Relaxed crystal structures

La2CuO2(O2)2 (P-1), relaxed in r2SCAN+U+rVV10:
{"group": "P-1", "cell": {"a": 3.959, "b": 3.861, "c": 7.562, "alpha": 104.19, "beta": 96.48, "gamma": 85.08}, "sites": [["Cu", "1a", 0, 0, 0], ["La", "2i", 0.5671, 0.6509, 0.2504], ["O", "1d", 0.5, 0, 0], ["O", "1c", 0, 0.5, 0], ["O", "2i", 0.3121, 0.2612, 0.408], ["O", "2i", 1.0138, 0.0843, 0.3098]]}

La2Cu3O6 (Cmmm), relaxed in PBEsol:
{"group": "Cmmm", "cell": {"a": 3.986, "b": 17.838, "c": 3.857}, "sites": [["Cu", "2a", 0, 0, 0], ["Cu", "4i", 0, 0.1942, 0], ["La", "4j", 0, 0.3979, 0.5], ["O", "2b", 0.5, 0, 0], ["O", "2d", 0, 0, 0.5], ["O", "4i", 0, 0.3188, 0], ["O", "4j", 0, 0.1711, 0.5]]}

Cu4O3(O2) (C2), relaxed in r2SCAN+U+rVV10:
{"group": "C2", "cell": {"a": 4.756, "b": 3.431, "c": 11.217, "beta": 99.96}, "sites": [["Cu", "4c", 0.7573, 0.2674, 0.114], ["Cu", "4c", 0.2654, 0.25, 0.3404], ["O", "2a", 0, 0.446, 0], ["O", "4c", 1.0148, 0.5876, 0.2282], ["O", "4c", 0.9645, 0.3243, 0.4355]]}

Cu4O3(O2) (P-4m2), relaxed in PBEsol:
{"group": "P-4m2", "cell": {"a": 2.946, "c": 11.29}, "sites": [["Cu", "2g", 0, 0.5, 0.1118], ["Cu", "2g", 0, 0.5, 0.6677], ["O", "1a", 0, 0, 0], ["O", "2e", 0, 0, 0.2226], ["O", "2e", 0, 0, 0.4382]]}

La2Cu2O5 (Cmcm), relaxed in r2SCAN+U+rVV10:
{"group": "Cmcm", "cell": {"a": 3.875, "b": 30.788, "c": 3.936}, "sites": [["Cu", "4c", 0, 0.0319, 0.25], ["Cu", "4c", 0, 0.1488, 0.25], ["La", "4c", 0, 0.4142, 0.25], ["La", "4c", 0, 0.2966, 0.25], ["O", "4c", 0, 0.9594, 0.25], ["O", "4c", 0, 0.5463, 0.25], ["O", "4c", 0, 0.8534, 0.25], ["O", "4c", 0, 0.6484, 0.25], ["O", "4c", 0, 0.2221, 0.25]]}

La10Cu7O22 (Cmmm), relaxed in r2SCAN+U+rVV10:
{"group": "Cmmm", "cell": {"a": 3.855, "b": 70.077, "c": 3.828}, "sites": [["Cu", "2a", 0, 0, 0], ["Cu", "4j", 0, 0.4076, 0.5], ["Cu", "4i", 0, 0.1838, 0], ["Cu", "4i", 0, 0.2359, 0], ["La", "4j", 0, 0.4744, 0.5], ["La", "4i", 0, 0.0668, 0], ["La", "4i", 0, 0.118, 0], ["La", "4j", 0, 0.3407, 0.5], ["La", "4j", 0, 0.2885, 0.5], ["O", "2b", 0.5, 0, 0], ["O", "2d", 0, 0, 0.5], ["O", "4i", 0, 0.0341, 0], ["O", "4j", 0, 0.4417, 0.5], ["O", "4i", 0, 0.4076, 0], ["O", "4j", 0, 0.0924, 0.5], ["O", "4j", 0, 0.3737, 0.5], ["O", "4i", 0, 0.1509, 0], ["O", "4i", 0, 0.3154, 0], ["O", "4j", 0, 0.1838, 0.5], ["O", "4i", 0, 0.2682, 0], ["O", "4j", 0, 0.2294, 0.5]]}
